Relaxed structures: P-62m Pd2Si(11-21) on R-3m LiCoO2(0001)

1 cell of Pd2Si(11-21) on 8 of LiCoO2(0001), with [1-213] along [1-540]; the film is strained by +2.0% and +0.1% in the plane and −0.6% along its normal. The learned potential PET-MAD placed the film on the substrate, for up to three pairs of terminations. DFT then relaxed up to 6 Å on each side of the interface, with the rest of the substrate held and the rest of the film rigid, and the same atoms of each slab alone.

The strained slab of P-62m Pd2Si(11-21) alone (30 Pd and 15 Si atoms), relaxed in r2SCAN+rVV10:
45
Lattice="-7.0076 2.4275 0 -1.4015 -7.2826 0 0 0 24" pbc="T T F"
Pd -3.052 -5.968 6.918
Pd -5.262 -1.866 6.942
Si -4.148 0.25 6.899
Si -7.656 -3.806 6.964
Pd -2.448 -1.371 7.228
Pd -6.51 1.022 7.194
Pd -1.053 -3.919 7.265
Si -3.408 -3.532 7.37
Pd -5.528 -4.741 7.621
Si -0.991 -0.088 8.82
Si -6.266 -0.842 8.874
Pd -7.164 -3.135 9.292
Pd -3.432 0.236 9.281
Pd -2.927 -4.965 9.492
Pd -4.405 -2.467 9.494
Pd -1.532 -2.438 9.644
Pd -6.048 1.355 9.965
Si -5.313 -4.686 10.085
Si -1.434 -4.587 11.325
Si -3.299 -1.359 11.316
Pd -5.987 -1.093 11.414
Pd -1.138 0.238 11.409
Pd -3.883 -3.857 11.935
Pd -6.778 -3.814 11.887
Pd -3.891 0.905 11.883
Pd -1.448 -2.441 12.404
Si -6.282 1.234 12.436
Si -3.677 -5.896 13.582
Si -5.554 -2.653 13.582
Pd -1.179 -4.867 13.877
Pd -3.41 -0.995 13.879
Pd -6.16 -0.414 14.203
Pd -0.639 -0.259 14.204
Pd -6.158 -5.17 14.274
Pd -3.697 -3.741 14.642
Si -1.556 -2.506 14.877
Pd -3.693 -6.243 16.044
Pd -5.861 -2.49 16.047
Si -7.991 -4.045 16.094
Si -4.705 -0.026 16.094
Pd -7.067 0.784 16.542
Pd -1.655 -4.241 16.599
Pd -3.108 -1.724 16.6
Pd -6.07 -5.114 17.042
Si -4.029 -3.935 17.015
